Relaxed crystal structures

Ni3GeS5 (Cmcm), relaxed in r2SCAN+rVV10:
{"group": "Cmcm", "cell": {"a": 3.559, "b": 6.086, "c": 29.529}, "sites": [["Ni", "4c", 0, 0.0289, 0.25], ["Ni", "8f", 0, 0.3232, 0.175], ["Ge", "4a", 0, 0, 0], ["S", "4c", 0, 0.3638, 0.25], ["S", "8f", 0, 0.332, 0.0458], ["S", "8f", 0, 0.3416, 0.6489]]}

Ni3GeS5 (P212121), relaxed in r2SCAN+rVV10:
{"group": "P2_12_12_1", "cell": {"a": 5.656, "b": 5.634, "c": 16.948}, "sites": [["Ni", "4a", -0.0064, -0.0032, 0.0031], ["Ni", "4a", 0.0158, 0.0036, 0.3321], ["Ni", "4a", 0.0018, 0.0099, 0.6662], ["Ge", "4a", 0.3772, 0.3831, 0.1296], ["S", "4a", 0.4033, 0.3931, 0.4641], ["S", "4a", 0.3895, 0.3903, 0.7982], ["S", "4a", 0.6105, 0.6155, 0.2086], ["S", "4a", 0.6188, 0.6064, 0.536], ["S", "4a", 0.6021, 0.6109, 0.8676]]}

Ni3GeS5 (P21/c), relaxed in r2SCAN+rVV10:
{"group": "P2_1/c", "cell": {"a": 5.78, "b": 16.092, "c": 6.609, "beta": 75.16}, "sites": [["Ni", "4e", 0.7938, 0.7481, -0.0562], ["Ni", "4e", 0.4024, 0.8234, 0.0452], ["Ni", "4e", 0.3964, 0.828, 0.5233], ["Ge", "4e", 0.8435, 0.9793, 0.7156], ["S", "4e", 0.1945, 0.751, 0.8338], ["S", "4e", 0.6861, 0.848, 0.7213], ["S", "4e", 0.6972, 0.8465, 0.2147], ["S", "4e", 0.2259, 0.9426, 0.0151], ["S", "4e", 0.2396, 0.9587, 0.563]]}

Ni2GeS4 (Fd-3m), relaxed in r2SCAN+rVV10:
{"group": "Fd-3m", "origin": 2, "cell": {"a": 9.817}, "sites": [["Ge", "8a", 0.125, 0.125, 0.125], ["Ni", "16d", 0.5, 0.5, 0.5], ["S", "32e", 0.2589, 0.2589, 0.2589]]}

Ni3GeS5 (P21), relaxed in r2SCAN+rVV10:
{"group": "P2_1", "cell": {"a": 7.039, "b": 5.678, "c": 15.195, "beta": 92.4}, "sites": [["Ni", "2a", 0.2487, 0.0076, -0.0142], ["Ni", "2a", 0.5141, 0, 0.1982], ["Ni", "2a", 0.0102, 0.0032, 0.197], ["Ni", "2a", 0.8746, 0.0124, 0.4148], ["Ni", "2a", 0.3756, 0.0279, 0.443], ["Ni", "2a", 0.7079, -0.0181, 0.6235], ["Ge", "2a", 0.7374, 0.9311, 0.8721], ["Ge", "2a", 0.2301, 0.0756, 0.7294], ["S", "2a", 0.7434, 0.3172, 0.8757], ["S", "2a", 0.2442, 0.2532, 0.8616], ["S", "2a", 0.5058, 0.2512, 0.0668], ["S", "2a", 0.0103, 0.2529, 0.0648], ["S", "2a", 0.7742, 0.1881, 0.2771], ["S", "2a", 0.2704, 0.2468, 0.259], ["S", "2a", 0.6472, 0.1701, 0.497], ["S", "2a", 0.1256, 0.2467, 0.4613], ["S", "2a", 0.4906, 0.2389, 0.6741], ["S", "2a", 0.9686, 0.2512, 0.6744]]}

Ni3GeS5 (P63mc), relaxed in r2SCAN+rVV10:
{"group": "P6_3mc", "cell": {"a": 7.003, "c": 28.332}, "sites": [["Ni", "2a", 0, 0, 0], ["Ni", "2a", 0, 0, 0.095], ["Ni", "2a", 0, 0, 0.2048], ["Ni", "6c", 0.4975, 0.5025, 0.0057], ["Ni", "6c", 0.4971, 0.5029, 0.3042], ["Ni", "6c", 0.4986, 0.5014, 0.1011], ["Ge", "2b", "1/3", "2/3", 0.1873], ["Ge", "2b", "1/3", "2/3", 0.3868], ["Ge", "2b", "1/3", "2/3", 0.7166], ["Ge", "2b", "1/3", "2/3", 0.9191], ["S", "2b", "1/3", "2/3", 0.0568], ["S", "2b", "1/3", "2/3", 0.2638], ["S", "2b", "1/3", "2/3", 0.4666], ["S", "2b", "1/3", "2/3", 0.6381], ["S", "2b", "1/3", "2/3", 0.842], ["S", "6c", 0.1613, 0.8387, 0.552], ["S", "6c", 0.1672, 0.8328, 0.1503], ["S", "6c", 0.1691, 0.8309, 0.752], ["S", "6c", 0.1696, 0.8304, 0.3531], ["S", "6c", 0.1741, 0.8259, 0.9601]]}

Ni2GeS4 (Pnma), relaxed in r2SCAN+rVV10:
{"group": "Pnma", "cell": {"a": 12.045, "b": 6.981, "c": 5.738}, "sites": [["Ni", "4a", 0, 0, 0], ["Ni", "4c", 0.2351, 0.25, 0.4982], ["Ge", "4c", 0.4124, 0.25, 0.0742], ["S", "4c", 0.4092, 0.25, 0.6913], ["S", "4c", 0.5776, 0.25, 0.2494], ["S", "8d", 0.3323, 0.0027, 0.2539]]}

Ni3GeS5 (P3m1), relaxed in r2SCAN+rVV10:
{"group": "P3m1", "cell": {"a": 6.951, "c": 28.418}, "sites": [["Ni", "1a", 0, 0, 0.054], ["Ni", "1a", 0, 0, 0.2568], ["Ni", "1a", 0, 0, 0.4596], ["Ni", "1a", 0, 0, 0.6648], ["Ni", "1a", 0, 0, 0.8488], ["Ni", "1a", 0, 0, 0.9407], ["Ni", "3d", 0.5002, 0.4998, 0.1558], ["Ni", "3d", 0.4999, 0.5001, 0.3585], ["Ni", "3d", 0.4999, 0.5001, 0.5611], ["Ni", "3d", 0.4999, 0.5001, 0.7625], ["Ni", "3d", 0.4959, 0.5041, 0.8577], ["Ni", "3d", 0.5006, 0.4994, 0.9535], ["Ge", "1b", "1/3", "2/3", 0.0393], ["Ge", "1b", "1/3", "2/3", 0.242], ["Ge", "1b", "1/3", "2/3", 0.4449], ["Ge", "1b", "1/3", "2/3", 0.6471], ["Ge", "1c", "2/3", "1/3", 0.0691], ["Ge", "1c", "2/3", "1/3", 0.2722], ["Ge", "1c", "2/3", "1/3", 0.4749], ["Ge", "1c", "2/3", "1/3", 0.6773], ["S", "3d", 0.1666, 0.8334, 0.0035], ["S", "3d", 0.1679, 0.8321, 0.2062], ["S", "3d", 0.1679, 0.8321, 0.409], ["S", "3d", 0.1674, 0.8326, 0.6119], ["S", "3d", 0.1699, 0.8301, 0.812], ["S", "1c", "2/3", "1/3", 0.9916], ["S", "1c", "2/3", "1/3", 0.1947], ["S", "1c", "2/3", "1/3", 0.3974], ["S", "1c", "2/3", "1/3", 0.5998], ["S", "1c", "2/3", "1/3", 0.8104], ["S", "3d", 0.8321, 0.1679, 0.1049], ["S", "3d", 0.8326, 0.1674, 0.3074], ["S", "3d", 0.8326, 0.1674, 0.5101], ["S", "3d", 0.8308, 0.1692, 0.7134], ["S", "3d", 0.8337, 0.1663, 0.9032], ["S", "1b", "1/3", "2/3", 0.1165], ["S", "1b", "1/3", "2/3", 0.3192], ["S", "1b", "1/3", "2/3", 0.5222], ["S", "1b", "1/3", "2/3", 0.7242], ["S", "1b", "1/3", "2/3", 0.909]]}

Ni3GeS5 (P-3m1), relaxed in r2SCAN+rVV10:
{"group": "P-3m1", "cell": {"a": 6.95, "c": 28.076}, "sites": [["Ni", "1a", 0, 0, 0], ["Ni", "6i", 0.4999, 0.5001, 0.1026], ["Ni", "2c", 0, 0, 0.2058], ["Ni", "6i", 0.5032, 0.4968, 0.3061], ["Ni", "6i", 0.5001, 0.4999, 0.4036], ["Ni", "3f", 0.5, 0, 0.5], ["Ge", "2c", 0, 0, 0.4046], ["Ge", "2d", "1/3", "2/3", 0.9848], ["Ge", "2d", "1/3", "2/3", 0.1903], ["Ge", "2d", "2/3", "1/3", 0.22], ["S", "6i", 0.8324, 0.1676, 0.0512], ["S", "2d", "1/3", "2/3", 0.0631], ["S", "6i", 0.1676, 0.8324, 0.1542], ["S", "2d", "2/3", "1/3", 0.1418], ["S", "6i", 0.8316, 0.1684, 0.2566], ["S", "2d", "1/3", "2/3", 0.2688], ["S", "6i", 0.1701, 0.8299, 0.3587], ["S", "2d", "2/3", "1/3", 0.3519], ["S", "6i", 0.8284, 0.1716, 0.4494], ["S", "2d", "1/3", "2/3", 0.4556]]}

Ni3GeS5 (Pmn21), relaxed in r2SCAN+rVV10:
{"group": "Pmn2_1", "cell": {"a": 7.001, "b": 29.966, "c": 5.693}, "sites": [["Ni", "2a", 0, 0.6033, -0.0123], ["Ni", "2a", 0.5, 0.7926, -0.0094], ["Ni", "4b", 0.25, 0.8994, -0.0111], ["Ni", "2a", 0, 0.0061, -0.0132], ["Ni", "2a", 0.5, 0.195, -0.0087], ["Ni", "4b", 0.2508, 0.3014, -0.012], ["Ni", "2a", 0, 0.406, 0], ["Ni", "2a", 0.5, 0.4468, 0.0921], ["Ni", "4b", 0.2415, 0.5045, 0.0386], ["Ge", "2a", 0, 0.7329, 0.9139], ["Ge", "2a", 0.5, 0.6627, 0.0652], ["Ge", "2a", 0, 0.1359, 0.9142], ["Ge", "2a", 0.5, 0.0653, 0.0635], ["S", "2a", 0, 0.7348, 0.2988], ["S", "2a", 0.5, 0.7295, 0.2385], ["S", "4b", 0.2526, 0.8319, 0.2351], ["S", "2a", 0, 0.936, 0.1789], ["S", "2a", 0.5, 0.9306, 0.2391], ["S", "4b", 0.2527, 0.0331, 0.2426], ["S", "2a", 0, 0.1373, 0.2988], ["S", "2a", 0.5, 0.1318, 0.2388], ["S", "4b", 0.2534, 0.2343, 0.2352], ["S", "2a", 0, 0.337, 0.1793], ["S", "2a", 0.5, 0.3336, 0.2388], ["S", "4b", 0.2321, 0.4365, 0.2621], ["S", "2a", 0, 0.5394, 0.2251], ["S", "2a", 0.5, 0.5283, 0.2873], ["S", "4b", 0.252, 0.6308, 0.2441]]}

Ni3GeS5 (P-1), relaxed in r2SCAN+rVV10:
{"group": "P-1", "cell": {"a": 6.914, "b": 11.945, "c": 14.531, "alpha": 102.03, "beta": 96.82, "gamma": 89.97}, "sites": [["Ni", "1c", 0, 0.5, 0], ["Ni", "1e", 0.5, 0.5, 0], ["Ni", "2i", 0.2455, 0.235, -0.0045], ["Ni", "2i", 0.0521, 0.0505, 0.201], ["Ni", "2i", 0.5499, 0.0496, 0.2018], ["Ni", "2i", 0.7975, 0.3107, 0.1941], ["Ni", "2i", 0.3024, 0.7871, 0.1957], ["Ni", "2i", 0.3491, 0.1844, 0.4009], ["Ni", "2i", 0.0964, 0.4298, 0.4016], ["Ni", "2i", 0.6034, 0.4326, 0.4027], ["Ni", "2i", 0.3543, 0.6814, 0.4019], ["Ni", "2i", 0.0902, 0.9324, 0.3991], ["Ni", "2i", 0.6084, 0.9342, 0.3979], ["Ge", "2i", 0.7413, 0.0766, 0.9694], ["Ge", "2i", 0.2903, 0.4547, 0.1691], ["Ge", "2i", 0.8157, 0.6475, 0.2512], ["Ge", "2i", 0.8521, 0.1853, 0.3966], ["S", "2i", 0.782, 0.119, 0.1253], ["S", "2i", 0.2783, 0.1062, 0.103], ["S", "2i", 0.0267, 0.3537, 0.0938], ["S", "2i", 0.5172, 0.354, 0.0944], ["S", "2i", 0.7734, 0.6117, 0.0914], ["S", "2i", 0.2742, 0.6017, 0.0969], ["S", "2i", 0.0324, 0.8604, 0.1052], ["S", "2i", 0.5235, 0.8602, 0.1041], ["S", "2i", 0.0753, 0.2398, 0.3043], ["S", "2i", 0.579, 0.2386, 0.3043], ["S", "2i", 0.826, 0.4811, 0.3035], ["S", "2i", 0.3304, 0.4933, 0.3246], ["S", "2i", 0.0969, 0.75, 0.3068], ["S", "2i", 0.5603, 0.7495, 0.3054], ["S", "2i", 0.8253, 0.9974, 0.3041], ["S", "2i", 0.3283, 0.9906, 0.2994], ["S", "2i", 0.1281, 0.1123, 0.4913], ["S", "2i", 0.6222, 0.1237, 0.4988], ["S", "2i", 0.8664, 0.375, 0.4943], ["S", "2i", 0.3824, 0.3726, 0.4945]]}

Ni3GeS5 (R-3m), relaxed in r2SCAN+rVV10:
{"group": "R-3m", "cell": {"a": 6.903, "c": 84.966}, "sites": [["Ni", "3a", 0, 0, 0], ["Ni", "18h", 0.4986, 0.5014, 0.0335], ["Ni", "18h", 0.1665, 0.8335, 0.0664], ["Ni", "18h", 0.8338, 0.1662, 0.0992], ["Ni", "6c", 0, 0, 0.4653], ["Ni", "9d", 0.5, 0, 0.5], ["Ge", "6c", 0, 0, 0.6616], ["Ge", "6c", 0, 0, 0.733], ["Ge", "6c", 0, 0, 0.8045], ["Ge", "6c", 0, 0, 0.1278], ["S", "18h", 0.1678, 0.8322, 0.0171], ["S", "6c", 0, 0, 0.6875], ["S", "18h", 0.831, 0.169, 0.0506], ["S", "6c", 0, 0, 0.3831], ["S", "18h", 0.5024, 0.4976, 0.0821], ["S", "6c", 0, 0, 0.0828], ["S", "18h", 0.1645, 0.8355, 0.1156], ["S", "6c", 0, 0, 0.7786], ["S", "18h", 0.4999, 0.5001, 0.1496], ["S", "6c", 0, 0, 0.1537]]}

Ni3GeS5 (P21/m), relaxed in r2SCAN+rVV10:
{"group": "P2_1/m", "cell": {"a": 11.947, "b": 6.912, "c": 15.315, "beta": 112.87}, "sites": [["Ni", "2b", 0.5, 0, 0], ["Ni", "2e", 0.2338, 0.25, 0.9944], ["Ni", "4f", 0.0998, 0.0018, 0.202], ["Ni", "2e", 0.3584, 0.75, 0.1946], ["Ni", "2e", 0.8331, 0.25, 0.1934], ["Ni", "2e", 0.2806, 0.25, 0.3975], ["Ni", "4f", 0.5348, 0.9945, 0.4019], ["Ni", "2e", 0.7831, 0.25, 0.4026], ["Ni", "4f", 0.0323, 0.9957, 0.403], ["Ge", "2e", 0.0679, 0.75, 0.9702], ["Ge", "2e", 0.495, 0.25, 0.1695], ["Ge", "2e", 0.7118, 0.75, 0.2507], ["Ge", "2e", 0.2749, 0.75, 0.3952], ["S", "2e", 0.1492, 0.75, 0.1258], ["S", "2e", 0.1326, 0.25, 0.103], ["S", "4f", 0.3765, 0.0048, 0.0941], ["S", "2e", 0.6336, 0.75, 0.0909], ["S", "2e", 0.6244, 0.25, 0.0976], ["S", "4f", 0.8869, 0.0053, 0.1038], ["S", "4f", 0.3186, 0.9948, 0.3049], ["S", "2e", 0.5569, 0.75, 0.3027], ["S", "2e", 0.5754, 0.25, 0.3253], ["S", "4f", 0.8254, 0.0183, 0.3047], ["S", "2e", 0.0693, 0.75, 0.3032], ["S", "2e", 0.0671, 0.25, 0.3006], ["S", "4f", 0.2492, 0.9965, 0.4935], ["S", "2e", 0.5037, 0.75, 0.5001], ["S", "2e", 0.0109, 0.75, 0.5061]]}

Ni3GeS5 (R-3m), relaxed in r2SCAN+rVV10:
{"group": "R-3m", "cell": {"a": 6.901, "c": 84.019}, "sites": [["Ni", "3a", 0, 0, 0], ["Ni", "18h", 0.1697, 0.8303, 0.0332], ["Ni", "18h", 0.8333, 0.1667, 0.0664], ["Ni", "18h", 0.4969, 0.5031, 0.0996], ["Ni", "6c", 0, 0, 0.7993], ["Ni", "9d", 0.5, 0, 0.5], ["Ge", "6c", 0, 0, 0.3246], ["Ge", "6c", 0, 0, 0.3998], ["Ge", "6c", 0, 0, 0.4749], ["Ge", "6c", 0, 0, 0.1243], ["S", "18h", 0.8452, 0.1548, 0.0176], ["S", "6c", 0, 0, 0.3515], ["S", "18h", 0.4961, 0.5039, 0.0504], ["S", "6c", 0, 0, 0.0501], ["S", "18h", 0.1706, 0.8294, 0.0825], ["S", "6c", 0, 0, 0.7494], ["S", "18h", 0.8219, 0.1781, 0.1152], ["S", "6c", 0, 0, 0.448], ["S", "18h", 0.5122, 0.4878, 0.1503], ["S", "6c", 0, 0, 0.1513]]}

Ni3GeS5 (P21/m), relaxed in r2SCAN+rVV10:
{"group": "P2_1/m", "cell": {"a": 6.084, "b": 3.482, "c": 14.615, "beta": 91.2}, "sites": [["Ni", "2e", 0.5925, 0.25, 0.0976], ["Ni", "2e", 0.0844, 0.75, 0.095], ["Ni", "2e", 0.916, 0.25, 0.318], ["Ge", "2e", 0.4003, 0.75, 0.3274], ["S", "2e", 0.2544, 0.25, -0.0006], ["S", "2e", 0.9274, 0.25, 0.173], ["S", "2e", 0.421, 0.75, 0.1754], ["S", "2e", 0.5904, 0.25, 0.3928], ["S", "2e", 0.0775, 0.75, 0.392]]}

Ni3GeS5 (Pbca), relaxed in r2SCAN+rVV10:
{"group": "Pbca", "cell": {"a": 6.096, "b": 28.067, "c": 6.799}, "sites": [["Ni", "8c", 0.0275, 0.2159, 0.1206], ["Ni", "8c", 0.2367, 0.6053, 0.3706], ["Ni", "8c", 0.238, 0.6683, 0.8779], ["Ge", "8c", 0.2529, 0.0861, 0.883], ["S", "8c", 0.0433, 0.656, 0.1486], ["S", "8c", 0.0826, 0.0567, 0.1421], ["S", "8c", 0.0983, 0.0534, 0.6109], ["S", "8c", 0.0936, 0.6593, 0.5906], ["S", "8c", 0.2122, 0.246, 0.8631]]}
